BaMgSnSe4 (P4/nbm)

This crystal was modelled from BaZnTiSe4 (P4/nbm; itself a constructed crystal) by replacing Zn by Mg, then replacing Ti by Sn.

How was it computed?
Structure relaxed by r2SCAN in a DFT program. Also run on that structure: the hybrid HSE06. Relaxed separately: PBEsol and the machine-learned potential PET-OMAD-S+D3(BJ).

Computing times, on virtual CPUs of a shared Intel Xeon server
Method | k-points | One run
r2SCAN | 3×3×4 | 2 min on 1 CPU
PBEsol | 3×3×4 | 58 s on 1 CPU
r2SCAN+SOC | 3×3×4 | 58 s on 4 CPUs
HSE06 | 2×2×2 | 70 s on 2 CPUs
RS-DDH | 2×2×2 | 64 s on 2 CPUs
PET-OMAD-S+D3(BJ) | n/a | under 1 s on 1 CPU
One run is the wall time to compute the 14-atom cell from scratch, at fixed geometry with those k-points, plus any analysis of its bands, orbitals and charges, which differs between methods. One run of RS-DDH leaves out the run for its permittivity.

Where are the atoms?
The crystal is tetragonal (P4/nbm). Its primitive cell in extended XYZ format, in Å:
14
Lattice="8.1475 0 0 0 8.1475 0 0 0 6.7162" pbc="T T T"
Sn 4.074 0 0
Sn 0 4.074 0
Mg 4.074 0 3.358
Mg 0 4.074 3.358
Se 6.77 5.451 1.637
Se 5.451 6.77 5.08
Se 2.696 6.77 1.637
Se 1.378 5.451 5.08
Se 1.378 2.696 1.637
Se 2.696 1.378 5.08
Se 5.451 1.378 1.637
Se 6.77 2.696 5.08
Ba 0 0 0
Ba 4.074 4.074 0

Mg has 4 Se at 2.60 Å.

What does the calculation predict?
Property | r2SCAN | HSE06 | PBEsol | PET-OMAD-S+D3(BJ)
Band gap (eV) | 2.15 | 2.69 | 1.61 | n/a
Formation energy (eV/atom) | −1.337 | n/a | −1.126 | −1.097
Volume per atom (Å³) | 31.85 | n/a | 30.30 | 28.50
Mean static permittivity | 8.2 | n/a | 9.1 | n/a
Bulk modulus (GPa) | n/a | n/a | 24 | 26
Harmonic-mean electron mass (m_e) | 0.344 | n/a | 0.295 | n/a

In r2SCAN the gap is direct; the valence edge is mainly Se p; the conduction edge is mainly Se p and Sn s.

What is known of its stability?
At 0 K, r2SCAN finds no imaginary vibration at the zone centre.